Relaxed crystal structures

YAg7Al6O14 (R-3), relaxed in r2SCAN:
{"group": "R-3", "cell": {"a": 7.837, "c": 18.421}, "sites": [["Y", "3b", 0, 0, 0.5], ["Al", "18f", 0.4383, 0.2941, 0.5001], ["Ag", "3a", 0, 0, 0], ["Ag", "18f", 0.4247, 0.2855, 0.0008], ["O", "6c", 0, 0, 0.1161], ["O", "18f", 0.4314, 0.2905, 0.1147], ["O", "18f", 0.6061, 0.7219, 0.1123]]}

Ag15Hg2Al15O32 (R-3m), relaxed in r2SCAN:
{"group": "R-3m", "cell": {"a": 11.678, "c": 18.37}, "sites": [["Hg", "3b", 0, 0, 0.5], ["Hg", "3a", 0, 0, 0], ["Al", "9d", 0.5, 0, 0.5], ["Al", "18g", 0.2548, 0, 0.5], ["Al", "18h", 0.2493, 0.7507, 0.4989], ["Ag", "9e", 0.5, 0, 0], ["Ag", "18f", 0.2522, 0, 0], ["Ag", "18h", 0.2492, 0.7508, -0.0013], ["O", "6c", 0, 0, 0.113], ["O", "18h", 0.5013, 0.4987, 0.1137], ["O", "36i", 0.2495, 0.004, 0.1154], ["O", "18h", 0.2335, 0.7665, 0.1103], ["O", "18h", 0.7484, 0.2516, 0.1155]]}

Ag15Hg2Al15O32 (R-3m), relaxed in HSE06:
{"group": "R-3m", "cell": {"a": 11.721, "c": 18.306}, "sites": [["Hg", "3b", 0, 0, 0.5], ["Hg", "3a", 0, 0, 0], ["Al", "9d", 0.5, 0, 0.5], ["Al", "18g", 0.2547, 0, 0.5], ["Al", "18h", 0.2491, 0.7509, 0.4989], ["Ag", "9e", 0.5, 0, 0], ["Ag", "18f", 0.2523, 0, 0], ["Ag", "18h", 0.2491, 0.7509, -0.0014], ["O", "6c", 0, 0, 0.1117], ["O", "18h", 0.5015, 0.4985, 0.1135], ["O", "36i", 0.2495, 0.004, 0.1153], ["O", "18h", 0.2338, 0.7662, 0.1105], ["O", "18h", 0.7481, 0.2519, 0.1157]]}

LaAg8Al7O16 (R-3m), relaxed in r2SCAN:
{"group": "R-3m", "cell": {"a": 6.009, "c": 36.766}, "sites": [["La", "3a", 0, 0, 0], ["Al", "9e", 0.5, 0, 0], ["Al", "3b", 0, 0, 0.5], ["Al", "9d", 0.5, 0, 0.5], ["Ag", "6c", 0, 0, 0.2491], ["Ag", "18h", 0.4969, 0.5031, 0.249], ["O", "6c", 0, 0, 0.1918], ["O", "18h", 0.5003, 0.4997, 0.1917], ["O", "6c", 0, 0, 0.3059], ["O", "18h", 0.4741, 0.5259, 0.3055]]}

LaAg7Al6O14 (R-3), relaxed in r2SCAN:
{"group": "R-3", "cell": {"a": 7.936, "c": 18.429}, "sites": [["La", "3b", 0, 0, 0.5], ["Al", "18f", 0.4426, 0.2977, 0.5004], ["Ag", "3a", 0, 0, 0], ["Ag", "18f", 0.4218, 0.2856, 0.0009], ["O", "6c", 0, 0, 0.117], ["O", "18f", 0.4324, 0.2927, 0.1145], ["O", "18f", 0.6197, 0.7246, 0.1113]]}

Ag6HgAl6O13 (R-3), relaxed in r2SCAN:
{"group": "R-3", "cell": {"a": 10.56, "c": 18.366}, "sites": [["Hg", "3b", 0, 0, 0.5], ["Hg", "3a", 0, 0, 0], ["Al", "18f", 0.3137, 0.0788, 0.4995], ["Al", "18f", 0.5356, 0.3836, 0.5001], ["Ag", "18f", 0.3107, 0.0776, 0.0006], ["Ag", "18f", 0.537, 0.3847, 0.0024], ["O", "6c", 0, 0, 0.1115], ["O", "18f", 0.4869, 0.6047, 0.1101], ["O", "18f", 0.3062, 0.0808, 0.1149], ["O", "18f", 0.2307, 0.3056, 0.1135], ["O", "18f", 0.5413, 0.38, 0.1176]]}

Ag6HgAl6O13 (P-1), relaxed in r2SCAN:
{"group": "P-1", "cell": {"a": 10.566, "b": 10.567, "c": 7.574, "alpha": 122.28, "beta": 61.15, "gamma": 120}, "sites": [["Hg", "1a", 0, 0, 0], ["Hg", "1g", 0, 0.5, 0.5], ["Al", "2i", 0.315, 0.0786, 0.0004], ["Al", "2i", 0.9191, 0.2326, -0.0029], ["Al", "2i", 0.7604, 0.6871, 0.0024], ["Al", "2i", 0.5389, 0.3826, -0.0016], ["Al", "2i", 0.6164, 0.1539, -0.0007], ["Al", "2i", 0.844, 0.4604, 0.0024], ["Ag", "2i", 0.3122, 0.578, 0.4997], ["Ag", "2i", 0.9195, 0.7286, 0.4945], ["Ag", "2i", 0.7641, 0.1908, 0.5021], ["Ag", "2i", 0.5382, 0.8853, 0.5029], ["Ag", "2i", 0.6143, 0.653, 0.4994], ["Ag", "2i", 0.8444, 0.958, 0.4992], ["O", "2i", 0.299, 0.7108, 0.1579], ["O", "2i", 0.8123, 0.1084, 0.1677], ["O", "2i", 0.9038, 0.8289, 0.1632], ["O", "2i", 0.1804, 0.2008, 0.1696], ["O", "2i", 0.9957, 0.6292, 0.1515], ["O", "2i", 0.3824, 0.4843, 0.1549], ["O", "2i", 0.5276, 0.0161, 0.1538], ["O", "2i", 0.0699, 0.4074, 0.1638], ["O", "2i", 0.6052, 0.7871, 0.1593], ["O", "2i", 0.225, 0.9403, 0.159], ["O", "2i", 0.7621, 0.3288, 0.1546], ["O", "2i", 0.684, 0.5504, 0.1504], ["O", "2i", 0.4618, 0.2495, 0.1527]]}

LaAg13Al12O26 (P-1), relaxed in r2SCAN:
{"group": "P-1", "cell": {"a": 10.616, "b": 10.615, "c": 7.606, "alpha": 122.43, "beta": 61.09, "gamma": 120.01}, "sites": [["La", "1a", 0, 0, 0], ["Ag", "1g", 0, 0.5, 0.5], ["Al", "2i", 0.3214, 0.0793, -0.0007], ["Al", "2i", 0.9204, 0.242, 0.0006], ["Al", "2i", 0.7581, 0.6786, -0.0006], ["Al", "2i", 0.5379, 0.3818, -0.0014], ["Al", "2i", 0.618, 0.1553, -0.0009], ["Al", "2i", 0.8446, 0.4618, -0.0014], ["Ag", "2i", 0.3093, 0.5773, 0.5005], ["Ag", "2i", 0.9191, 0.7252, 0.4952], ["Ag", "2i", 0.7651, 0.1945, 0.5026], ["Ag", "2i", 0.5384, 0.8851, 0.5021], ["Ag", "2i", 0.613, 0.6522, 0.4998], ["Ag", "2i", 0.8435, 0.9577, 0.5022], ["O", "2i", 0.3005, 0.7112, 0.1574], ["O", "2i", 0.8104, 0.1099, 0.1665], ["O", "2i", 0.9028, 0.8282, 0.1662], ["O", "2i", 0.1841, 0.2021, 0.1672], ["O", "2i", 0.996, 0.6283, 0.1531], ["O", "2i", 0.3836, 0.4859, 0.1549], ["O", "2i", 0.5259, 0.0164, 0.1542], ["O", "2i", 0.0718, 0.4062, 0.1583], ["O", "2i", 0.606, 0.7874, 0.1585], ["O", "2i", 0.2247, 0.9392, 0.1571], ["O", "2i", 0.7622, 0.331, 0.1533], ["O", "2i", 0.681, 0.5489, 0.1522], ["O", "2i", 0.4625, 0.2491, 0.1524]]}

LaAg13Al12O26 (R-3), relaxed in r2SCAN:
{"group": "R-3", "cell": {"a": 10.612, "c": 18.405}, "sites": [["La", "3b", 0, 0, 0.5], ["Ag", "3a", 0, 0, 0], ["Al", "18f", 0.3208, 0.0792, 0.4996], ["Al", "18f", 0.5375, 0.3821, 0.4987], ["Ag", "18f", 0.3069, 0.0779, 0.0007], ["Ag", "18f", 0.5357, 0.3852, 0.0023], ["O", "6c", 0, 0, 0.1131], ["O", "18f", 0.4882, 0.6032, 0.1106], ["O", "18f", 0.3072, 0.0824, 0.1152], ["O", "18f", 0.2297, 0.3061, 0.1137], ["O", "18f", 0.5402, 0.3789, 0.1169]]}

Ag15Hg2Al15O32 (Cm), relaxed in r2SCAN:
{"group": "Cm", "cell": {"a": 20.221, "b": 11.681, "c": 9.096, "beta": 137.69}, "sites": [["Hg", "2a", 0.9785, 0, 0.936], ["Hg", "2a", 0.251, 0, 0.4992], ["Al", "2a", 0.25, 0, -0.0018], ["Al", "2a", 0.5024, 0, 0.0027], ["Al", "2a", 0.7497, 0, -0.0002], ["Al", "4b", 0.1286, 0.1299, 0.001], ["Al", "4b", 0.3743, 0.126, 0.0004], ["Al", "4b", 0.6258, 0.1238, -0.0003], ["Al", "4b", 0.8735, 0.1271, 0.0032], ["Al", "4b", 0.0009, 0.2554, 0.0026], ["Al", "4b", 0.2501, 0.2506, -0.0005], ["Ag", "2a", 0.0008, 0, 0.503], ["Ag", "2a", 0.5002, 0, 0.4979], ["Ag", "2a", 0.7459, 0, 0.4941], ["Ag", "4b", 0.1232, 0.127, 0.4981], ["Ag", "4b", 0.3778, 0.1257, 0.5013], ["Ag", "4b", 0.6245, 0.1245, 0.5003], ["Ag", "4b", 0.8747, 0.1278, 0.4943], ["Ag", "4b", 0.0011, 0.2507, 0.501], ["Ag", "4b", 0.2506, 0.2528, 0.5012], ["O", "2a", 0.1519, 0, 0.1684], ["O", "2a", 0.3843, 0, 0.1512], ["O", "2a", 0.6364, 0, 0.1553], ["O", "2a", 0.8853, 0, 0.1609], ["O", "4b", 0.0063, 0.1436, 0.1616], ["O", "4b", 0.2621, 0.1264, 0.1547], ["O", "4b", 0.508, 0.1201, 0.1514], ["O", "4b", 0.7596, 0.1234, 0.1552], ["O", "4b", 0.1379, 0.253, 0.1606], ["O", "4b", 0.383, 0.2477, 0.1544], ["O", "2a", 0.8396, 0, 0.8281], ["O", "2a", 0.6148, 0, 0.8433], ["O", "2a", 0.3616, 0, 0.837], ["O", "2a", 0.1157, 0, 0.8466], ["O", "4b", 0.9953, 0.1542, 0.8301], ["O", "4b", 0.7387, 0.127, 0.8473], ["O", "4b", 0.4912, 0.1204, 0.847], ["O", "4b", 0.2393, 0.1238, 0.8418], ["O", "4b", 0.8633, 0.2523, 0.8415], ["O", "4b", 0.6183, 0.2471, 0.8471]]}

Ag15Hg2Al15O32 (C2/m), relaxed in r2SCAN:
{"group": "C2/m", "cell": {"a": 20.209, "b": 11.701, "c": 9.034, "beta": 137.41}, "sites": [["Ag", "2a", 0, 0, 0], ["Al", "2b", 0, 0.5, 0], ["Al", "4g", 0, 0.2533, 0], ["Al", "8j", 0.1258, 0.1284, -0.003], ["Al", "8j", 0.1256, 0.3742, -0.0021], ["Al", "4i", 0.2497, 0, -0.0008], ["Al", "4e", 0.25, 0.25, 0], ["Ag", "2c", 0, 0, 0.5], ["Ag", "2d", 0, 0.5, 0.5], ["Ag", "4h", 0, 0.2497, 0.5], ["Ag", "8j", 0.1237, 0.127, 0.5008], ["Ag", "8j", 0.1221, 0.3736, 0.4992], ["Hg", "4i", 0.2539, 0, 0.5025], ["Ag", "4f", 0.25, 0.25, 0.5], ["O", "4i", 0.1566, 0, 0.174], ["O", "4i", 0.3842, 0, 0.1534], ["O", "4i", 0.6375, 0, 0.1607], ["O", "4i", 0.8846, 0, 0.1558], ["O", "8j", 0.0056, 0.1514, 0.1692], ["O", "8j", 0.2608, 0.1269, 0.1534], ["O", "8j", 0.5074, 0.1194, 0.1511], ["O", "8j", 0.7599, 0.1231, 0.1575], ["O", "8j", 0.1371, 0.2531, 0.1599], ["O", "8j", 0.3815, 0.2472, 0.1537]]}
